Relaxed structures from a DFT study of these cases, among others:
- an antiparallel bilayer of WSi2N4 on MoSi2N4 in AbBcBbA BaAcAaB stacking; sites lettered from the bottom, anions in capitals, strained to a common lattice
- an antiparallel bilayer of WSi2N4 on MoSi2N4 in AbBcBbA CbBaBbC stacking; sites lettered from the bottom, anions in capitals, strained to a common lattice
- an antiparallel bilayer of WSi2N4 on MoSi2N4 midway between AbBcBbA BaAcAaB and AbBcBbA CbBaBbC stacking; sites lettered from the bottom, anions in capitals, strained to a common lattice
- an antiparallel bilayer of WSi2N4 on MoSi2N4 in AbBcBbA AcCbCcA stacking; sites lettered from the bottom, anions in capitals, strained to a common lattice
- an antiparallel bilayer of WSi2N4 on MoSi2N4 sliding from AbBcBbA BaAcAaB to AbBcBbA CbBaBbC stacking; sites lettered from the bottom, anions in capitals, strained to a common lattice
- an antiparallel bilayer of WSi2N4 on MoSi2N4 with its upper layer shifted 1/6 of the cell's long diagonal from AbBcBbA AcCbCcA stacking; sites lettered from the bottom, anions in capitals, strained to a common lattice
- an antiparallel bilayer of WSi2N4 on MoSi2N4 with its upper layer shifted 5/12 of the cell's long diagonal from AbBcBbA AcCbCcA stacking; sites lettered from the bottom, anions in capitals, strained to a common lattice
- an antiparallel bilayer of WSi2N4 on MoSi2N4 with its upper layer shifted 7/12 of the cell's long diagonal from AbBcBbA AcCbCcA stacking; sites lettered from the bottom, anions in capitals, strained to a common lattice

They can include metastable forms, forms that only their symmetry keeps from distorting, and reference structures, such as a clean host or a free molecule. Many lattices were held, and may come from another functional.

A free-standing sheet (1 Mo, 8 N, 4 Si and 1 W atoms), relaxed in r2SCAN+rVV10:
14
Lattice="2.5055 -1.4465 0 2.5055 1.4465 0 0 0 32" pbc="T T F"
N 0 0 7.313
Si 1.67 0 7.807
N 1.67 0 9.541
Mo 3.341 0 10.787
N 1.67 0 12.033
Si 1.67 0 13.768
N 0 0 14.26
N 0 0 17.724
Si 3.341 0 18.215
N 3.341 0 19.949
W 1.67 0 21.205
N 3.341 0 22.461
Si 3.341 0 24.195
N 0 0 24.687

A free-standing sheet (1 Mo, 8 N, 4 Si and 1 W atoms), relaxed in r2SCAN+rVV10 with the layers' lateral shift held:
14
Lattice="2.5055 -1.4465 0 2.5055 1.4465 0 0 0 32" pbc="T T F"
N 0.011 0 7.432
Si 1.681 0 7.926
N 1.675 0 9.661
Mo 3.343 0 10.907
N 1.67 0 12.153
Si 1.657 0 13.887
N 4.996 0 14.38
N 0.85 0 17.605
Si 4.189 0 18.095
N 4.176 0 19.829
W 2.503 0 21.085
N 4.171 0 22.341
Si 4.166 0 24.075
N 0.825 0 24.568

A free-standing sheet (1 Mo, 8 N, 4 Si and 1 W atoms), relaxed in r2SCAN+rVV10:
14
Lattice="2.5055 -1.4465 0 2.5055 1.4465 0 0 0 32" pbc="T T F"
N 0 0 7.598
Si 1.67 0 8.092
N 1.67 0 9.827
Mo 3.341 0 11.073
N 1.67 0 12.319
Si 1.67 0 14.053
N 0 0 14.543
N 1.67 0 17.442
Si 0 0 17.93
N 0 0 19.663
W 3.341 0 20.919
N 0 0 22.176
Si 0 0 23.91
N 1.67 0 24.402

A free-standing sheet (1 Mo, 8 N, 4 Si and 1 W atoms), relaxed in r2SCAN+rVV10 with the layers' lateral shift held:
14
Lattice="2.5055 -1.4465 0 2.5055 1.4465 0 0 0 32" pbc="T T F"
N 5.003 0 7.559
Si 1.662 0 8.053
N 1.667 0 9.788
Mo 3.338 0 11.034
N 1.67 0 12.28
Si 1.681 0 14.014
N 0.011 0 14.505
N 2.077 0 17.479
Si 0.408 0 17.969
N 0.418 0 19.702
W 3.76 0 20.958
N 0.421 0 22.215
Si 0.425 0 23.949
N 2.095 0 24.441

A free-standing sheet (1 Mo, 8 N, 4 Si and 1 W atoms), relaxed in r2SCAN+rVV10 with the layers' lateral shift held:
14
Lattice="2.5055 -1.4465 0 2.5055 1.4465 0 0 0 32" pbc="T T F"
N 5.006 0 7.504
Si 1.665 0 7.998
N 1.668 0 9.733
Mo 3.339 0 10.978
N 1.67 0 12.224
Si 1.677 0 13.958
N 0.007 0 14.451
N 2.498 0 17.534
Si 0.828 0 18.024
N 0.835 0 19.758
W 4.177 0 21.014
N 0.837 0 22.27
Si 0.84 0 24.004
N 2.51 0 24.496

A free-standing sheet (1 Mo, 8 N, 4 Si and 1 W atoms), relaxed in r2SCAN+rVV10 with the layers' lateral shift held:
14
Lattice="2.5055 -1.4465 0 2.5055 1.4465 0 0 0 32" pbc="T T F"
N 5.01 0 7.478
Si 1.67 0 7.972
N 1.67 0 9.707
Mo 3.34 0 10.953
N 1.67 0 12.199
Si 1.672 0 13.933
N 0.001 0 14.426
N 2.922 0 17.558
Si 1.252 0 18.049
N 1.253 0 19.783
W 4.594 0 21.039
N 1.253 0 22.295
Si 1.253 0 24.029
N 2.924 0 24.522

A free-standing sheet (1 Mo, 8 N, 4 Si and 1 W atoms), relaxed in r2SCAN+rVV10:
14
Lattice="2.5055 -1.4465 0 2.5055 1.4465 0 0 0 32" pbc="T T F"
N 0 0 7.483
Si 1.67 0 7.977
N 1.67 0 9.712
Mo 3.341 0 10.958
N 1.67 0 12.203
Si 1.67 0 13.938
N 0 0 14.431
N 3.341 0 17.553
Si 1.67 0 18.045
N 1.67 0 19.779
W 0 0 21.035
N 1.67 0 22.291
Si 1.67 0 24.025
N 3.341 0 24.517

A free-standing sheet (1 Mo, 8 N, 4 Si and 1 W atoms), relaxed in r2SCAN+rVV10 with the layers' lateral shift held:
14
Lattice="2.5055 -1.4465 0 2.5055 1.4465 0 0 0 32" pbc="T T F"
N 5.005 0 7.408
Si 1.664 0 7.902
N 1.668 0 9.637
Mo 3.339 0 10.883
N 1.67 0 12.128
Si 1.678 0 13.863
N 0.009 0 14.355
N 4.167 0 17.629
Si 2.498 0 18.12
N 2.505 0 19.854
W 0.837 0 21.11
N 2.508 0 22.366
Si 2.511 0 24.099
N 4.182 0 24.592

A free-standing sheet (1 Mo, 8 N, 4 Si and 1 W atoms), relaxed in rev-vdW-DF2:
14
Lattice="2.5168 -1.4531 0 2.5168 1.4531 0 0 0 32" pbc="T T F"
N 0 0 7.279
Si 1.678 0 7.78
N 1.678 0 9.525
Mo 3.356 0 10.77
N 1.678 0 12.015
Si 1.678 0 13.76
N 0 0 14.26
N 0 0 17.721
Si 3.356 0 18.22
N 3.356 0 19.964
W 1.678 0 21.221
N 3.356 0 22.478
Si 3.356 0 24.222
N 0 0 24.721

A free-standing sheet (1 Mo, 8 N, 4 Si and 1 W atoms), relaxed in rev-vdW-DF2 with the layers' lateral shift held:
14
Lattice="2.5168 -1.4531 0 2.5168 1.4531 0 0 0 32" pbc="T T F"
N 0.011 0 7.398
Si 1.688 0 7.899
N 1.683 0 9.644
Mo 3.359 0 10.89
N 1.678 0 12.135
Si 1.664 0 13.88
N 5.019 0 14.38
N 0.853 0 17.602
Si 4.208 0 18.1
N 4.194 0 19.844
W 2.514 0 21.101
N 4.19 0 22.358
Si 4.185 0 24.102
N 0.829 0 24.602

A free-standing sheet (1 Mo, 8 N, 4 Si and 1 W atoms), relaxed in rev-vdW-DF2:
14
Lattice="2.5168 -1.4531 0 2.5168 1.4531 0 0 0 32" pbc="T T F"
N 0 0 7.565
Si 1.678 0 8.066
N 1.678 0 9.811
Mo 3.356 0 11.056
N 1.678 0 12.301
Si 1.678 0 14.046
N 0 0 14.544
N 1.678 0 17.437
Si 0 0 17.933
N 0 0 19.678
W 3.356 0 20.934
N 0 0 22.191
Si 0 0 23.936
N 1.678 0 24.435

A free-standing sheet (1 Mo, 8 N, 4 Si and 1 W atoms), relaxed in rev-vdW-DF2 with the layers' lateral shift held:
14
Lattice="2.5168 -1.4531 0 2.5168 1.4531 0 0 0 32" pbc="T T F"
N 5.025 0 7.525
Si 1.67 0 8.026
N 1.674 0 9.771
Mo 3.354 0 11.017
N 1.678 0 12.262
Si 1.689 0 14.007
N 0.012 0 14.505
N 2.086 0 17.476
Si 0.409 0 17.973
N 0.42 0 19.717
W 3.777 0 20.974
N 0.423 0 22.231
Si 0.427 0 23.976
N 2.105 0 24.475

A free-standing sheet (1 Mo, 8 N, 4 Si and 1 W atoms), relaxed in rev-vdW-DF2 with the layers' lateral shift held:
14
Lattice="2.5168 -1.4531 0 2.5168 1.4531 0 0 0 32" pbc="T T F"
N 5.028 0 7.466
Si 1.673 0 7.967
N 1.675 0 9.712
Mo 3.354 0 10.957
N 1.678 0 12.202
Si 1.685 0 13.947
N 0.008 0 14.447
N 2.51 0 17.534
Si 0.832 0 18.033
N 0.839 0 19.777
W 4.196 0 21.034
N 0.841 0 22.291
Si 0.844 0 24.035
N 2.522 0 24.534

A free-standing sheet (1 Mo, 8 N, 4 Si and 1 W atoms), relaxed in rev-vdW-DF2 with the layers' lateral shift held:
14
Lattice="2.5168 -1.4531 0 2.5168 1.4531 0 0 0 32" pbc="T T F"
N 5.033 0 7.444
Si 1.677 0 7.945
N 1.677 0 9.69
Mo 3.355 0 10.935
N 1.678 0 12.18
Si 1.679 0 13.925
N 0.001 0 14.426
N 2.935 0 17.556
Si 1.257 0 18.055
N 1.259 0 19.799
W 4.615 0 21.056
N 1.259 0 22.313
Si 1.259 0 24.057
N 2.937 0 24.556

A free-standing sheet (1 Mo, 8 N, 4 Si and 1 W atoms), relaxed in rev-vdW-DF2:
14
Lattice="2.5168 -1.4531 0 2.5168 1.4531 0 0 0 32" pbc="T T F"
N 0 0 7.449
Si 1.678 0 7.949
N 1.678 0 9.695
Mo 3.356 0 10.94
N 1.678 0 12.185
Si 1.678 0 13.929
N 0 0 14.431
N 3.356 0 17.551
Si 1.678 0 18.05
N 1.678 0 19.794
W 0 0 21.051
N 1.678 0 22.308
Si 1.678 0 24.052
N 3.356 0 24.551

A free-standing sheet (1 Mo, 8 N, 4 Si and 1 W atoms), relaxed in rev-vdW-DF2 with the layers' lateral shift held:
14
Lattice="2.5168 -1.4531 0 2.5168 1.4531 0 0 0 32" pbc="T T F"
N 5.028 0 7.368
Si 1.672 0 7.868
N 1.676 0 9.614
Mo 3.355 0 10.859
N 1.678 0 12.104
Si 1.685 0 13.849
N 0.008 0 14.349
N 4.187 0 17.632
Si 2.511 0 18.131
N 2.517 0 19.875
W 0.84 0 21.132
N 2.519 0 22.389
Si 2.522 0 24.133
N 4.2 0 24.632

A free-standing sheet (1 Mo, 8 N, 4 Si and 1 W atoms), relaxed in optB86b-vdW:
14
Lattice="2.5164 -1.4528 0 2.5164 1.4528 0 0 0 32" pbc="T T F"
N 0 0 7.279
Si 1.678 0 7.783
N 1.678 0 9.528
Mo 3.355 0 10.774
N 1.678 0 12.019
Si 1.678 0 13.764
N 0 0 14.268
N 0 0 17.714
Si 3.355 0 18.215
N 3.355 0 19.96
W 1.678 0 21.217
N 3.355 0 22.474
Si 3.355 0 24.219
N 0 0 24.721

A free-standing sheet (1 Mo, 8 N, 4 Si and 1 W atoms), relaxed in optB86b-vdW with the layers' lateral shift held:
14
Lattice="2.5164 -1.4528 0 2.5164 1.4528 0 0 0 32" pbc="T T F"
N 0.011 0 7.396
Si 1.688 0 7.9
N 1.682 0 9.645
Mo 3.358 0 10.89
N 1.678 0 12.136
Si 1.664 0 13.881
N 5.017 0 14.384
N 0.853 0 17.597
Si 4.207 0 18.098
N 4.194 0 19.843
W 2.514 0 21.1
N 4.19 0 22.357
Si 4.184 0 24.102
N 0.829 0 24.604

A free-standing sheet (1 Mo, 8 N, 4 Si and 1 W atoms), relaxed in optB86b-vdW:
14
Lattice="2.5164 -1.4528 0 2.5164 1.4528 0 0 0 32" pbc="T T F"
N 0 0 7.562
Si 1.678 0 8.066
N 1.678 0 9.811
Mo 3.355 0 11.056
N 1.678 0 12.302
Si 1.678 0 14.047
N 0 0 14.547
N 1.678 0 17.434
Si 0 0 17.932
N 0 0 19.677
W 3.355 0 20.934
N 0 0 22.191
Si 0 0 23.936
N 1.678 0 24.438

A free-standing sheet (1 Mo, 8 N, 4 Si and 1 W atoms), relaxed in optB86b-vdW with the layers' lateral shift held:
14
Lattice="2.5164 -1.4528 0 2.5164 1.4528 0 0 0 32" pbc="T T F"
N 5.024 0 7.523
Si 1.669 0 8.026
N 1.674 0 9.772
Mo 3.353 0 11.017
N 1.677 0 12.262
Si 1.689 0 14.007
N 0.012 0 14.509
N 2.086 0 17.473
Si 0.409 0 17.972
N 0.42 0 19.717
W 3.777 0 20.974
N 0.423 0 22.231
Si 0.427 0 23.976
N 2.105 0 24.478

A free-standing sheet (1 Mo, 8 N, 4 Si and 1 W atoms), relaxed in optB86b-vdW with the layers' lateral shift held:
14
Lattice="2.5164 -1.4528 0 2.5164 1.4528 0 0 0 32" pbc="T T F"
N 5.027 0 7.464
Si 1.672 0 7.968
N 1.675 0 9.713
Mo 3.354 0 10.959
N 1.677 0 12.204
Si 1.685 0 13.949
N 0.008 0 14.452
N 2.509 0 17.529
Si 0.832 0 18.03
N 0.839 0 19.775
W 4.195 0 21.032
N 0.841 0 22.289
Si 0.844 0 24.034
N 2.521 0 24.536

A free-standing sheet (1 Mo, 8 N, 4 Si and 1 W atoms), relaxed in optB86b-vdW with the layers' lateral shift held:
14
Lattice="2.5164 -1.4528 0 2.5164 1.4528 0 0 0 32" pbc="T T F"
N 5.032 0 7.442
Si 1.677 0 7.945
N 1.677 0 9.691
Mo 3.355 0 10.936
N 1.677 0 12.181
Si 1.679 0 13.926
N 0.001 0 14.43
N 2.935 0 17.551
Si 1.257 0 18.053
N 1.258 0 19.798
W 4.614 0 21.055
N 1.259 0 22.312
Si 1.259 0 24.057
N 2.936 0 24.558

A free-standing sheet (1 Mo, 8 N, 4 Si and 1 W atoms), relaxed in optB86b-vdW:
14
Lattice="2.5164 -1.4528 0 2.5164 1.4528 0 0 0 32" pbc="T T F"
N 0 0 7.446
Si 1.678 0 7.95
N 1.678 0 9.695
Mo 3.355 0 10.941
N 1.678 0 12.186
Si 1.678 0 13.931
N 0 0 14.435
N 3.355 0 17.546
Si 1.678 0 18.048
N 1.678 0 19.793
W 0 0 21.05
N 1.678 0 22.307
Si 1.678 0 24.052
N 3.355 0 24.554

A free-standing sheet (1 Mo, 8 N, 4 Si and 1 W atoms), relaxed in optB86b-vdW with the layers' lateral shift held:
14
Lattice="2.5164 -1.4528 0 2.5164 1.4528 0 0 0 32" pbc="T T F"
N 5.027 0 7.368
Si 1.672 0 7.871
N 1.675 0 9.617
Mo 3.354 0 10.862
N 1.678 0 12.107
Si 1.685 0 13.852
N 0.008 0 14.356
N 4.186 0 17.626
Si 2.51 0 18.127
N 2.516 0 19.872
W 0.84 0 21.129
N 2.519 0 22.386
Si 2.522 0 24.131
N 4.2 0 24.632

A free-standing sheet (1 Mo, 8 N, 4 Si and 1 W atoms), relaxed in LDA:
14
Lattice="2.4957 -1.4409 0 2.4957 1.4409 0 0 0 32" pbc="T T F"
N 0 0 7.278
Si 1.664 0 7.772
N 1.664 0 9.505
Mo 3.328 0 10.735
N 1.664 0 11.965
Si 1.664 0 13.698
N 0 0 14.191
N 0 0 17.787
Si 3.328 0 18.279
N 3.328 0 20.011
W 1.664 0 21.254
N 3.328 0 22.497
Si 3.328 0 24.229
N 0 0 24.722

A free-standing sheet (1 Mo, 8 N, 4 Si and 1 W atoms), relaxed in LDA with the layers' lateral shift held:
14
Lattice="2.4957 -1.4409 0 2.4957 1.4409 0 0 0 32" pbc="T T F"
N 0.008 0 7.433
Si 1.671 0 7.927
N 1.667 0 9.66
Mo 3.33 0 10.89
N 1.664 0 12.12
Si 1.654 0 13.852
N 4.98 0 14.346
N 0.842 0 17.633
Si 4.169 0 18.124
N 4.159 0 19.856
W 2.494 0 21.099
N 4.156 0 22.342
Si 4.152 0 24.074
N 0.825 0 24.567

A free-standing sheet (1 Mo, 8 N, 4 Si and 1 W atoms), relaxed in LDA:
14
Lattice="2.4957 -1.4409 0 2.4957 1.4409 0 0 0 32" pbc="T T F"
N 0 0 7.653
Si 1.664 0 8.147
N 1.664 0 9.88
Mo 3.328 0 11.11
N 1.664 0 12.34
Si 1.664 0 14.073
N 0 0 14.563
N 1.664 0 17.416
Si 0 0 17.904
N 0 0 19.636
W 3.328 0 20.879
N 0 0 22.122
Si 0 0 23.854
N 1.664 0 24.347

A free-standing sheet (1 Mo, 8 N, 4 Si and 1 W atoms), relaxed in LDA with the layers' lateral shift held:
14
Lattice="2.4957 -1.4409 0 2.4957 1.4409 0 0 0 32" pbc="T T F"
N 4.983 0 7.602
Si 1.656 0 8.096
N 1.66 0 9.829
Mo 3.325 0 11.059
N 1.663 0 12.289
Si 1.675 0 14.022
N 0.012 0 14.513
N 2.069 0 17.465
Si 0.406 0 17.955
N 0.416 0 19.687
W 3.746 0 20.93
N 0.419 0 22.173
Si 0.424 0 23.905
N 2.088 0 24.398

A free-standing sheet (1 Mo, 8 N, 4 Si and 1 W atoms), relaxed in LDA with the layers' lateral shift held:
14
Lattice="2.4957 -1.4409 0 2.4957 1.4409 0 0 0 32" pbc="T T F"
N 4.986 0 7.519
Si 1.659 0 8.013
N 1.662 0 9.746
Mo 3.326 0 10.976
N 1.663 0 12.206
Si 1.671 0 13.938
N 0.007 0 14.431
N 2.489 0 17.547
Si 0.825 0 18.039
N 0.832 0 19.771
W 4.161 0 21.014
N 0.834 0 22.257
Si 0.837 0 23.989
N 2.5 0 24.481

A free-standing sheet (1 Mo, 8 N, 4 Si and 1 W atoms), relaxed in LDA with the layers' lateral shift held:
14
Lattice="2.4957 -1.4409 0 2.4957 1.4409 0 0 0 32" pbc="T T F"
N 4.99 0 7.484
Si 1.663 0 7.978
N 1.663 0 9.711
Mo 3.327 0 10.941
N 1.664 0 12.171
Si 1.666 0 13.903
N 0.002 0 14.397
N 2.91 0 17.582
Si 1.246 0 18.074
N 1.248 0 19.806
W 4.576 0 21.049
N 1.248 0 22.292
Si 1.249 0 24.024
N 2.913 0 24.516

A free-standing sheet (1 Mo, 8 N, 4 Si and 1 W atoms), relaxed in LDA:
14
Lattice="2.4957 -1.4409 0 2.4957 1.4409 0 0 0 32" pbc="T T F"
N 0 0 7.487
Si 1.664 0 7.981
N 1.664 0 9.713
Mo 3.328 0 10.943
N 1.664 0 12.173
Si 1.664 0 13.906
N 0 0 14.399
N 3.328 0 17.579
Si 1.664 0 18.071
N 1.664 0 19.803
W 0 0 21.046
N 1.664 0 22.289
Si 1.664 0 24.021
N 3.328 0 24.513

A free-standing sheet (1 Mo, 8 N, 4 Si and 1 W atoms), relaxed in LDA with the layers' lateral shift held:
14
Lattice="2.4957 -1.4409 0 2.4957 1.4409 0 0 0 32" pbc="T T F"
N 4.988 0 7.387
Si 1.661 0 7.881
N 1.662 0 9.614
Mo 3.327 0 10.844
N 1.664 0 12.074
Si 1.668 0 13.807
N 0.005 0 14.3
N 4.155 0 17.678
Si 2.492 0 18.17
N 2.496 0 19.902
W 0.833 0 21.145
N 2.497 0 22.388
Si 2.499 0 24.12
N 4.163 0 24.613

A free-standing sheet (1 Mo, 8 N, 4 Si and 1 W atoms), relaxed in r2SCAN+rVV10 with the layers' lateral shift held:
14
Lattice="2.5055 -1.4465 0 2.5055 1.4465 0 0 0 32" pbc="T T F"
N 2.502 1.438 7.469
Si 1.667 -0.008 7.963
N 1.668 -0.004 9.697
Mo 3.339 -0.002 10.943
N 1.67 0 12.189
Si 1.676 0.01 13.923
N 2.511 -1.435 14.416
N 2.5 0.351 17.569
Si 0.83 0.352 18.059
N 0.835 0.362 19.793
W 4.177 0.364 21.049
N 0.837 0.365 22.305
Si 0.839 0.369 24.039
N 2.509 0.369 24.531
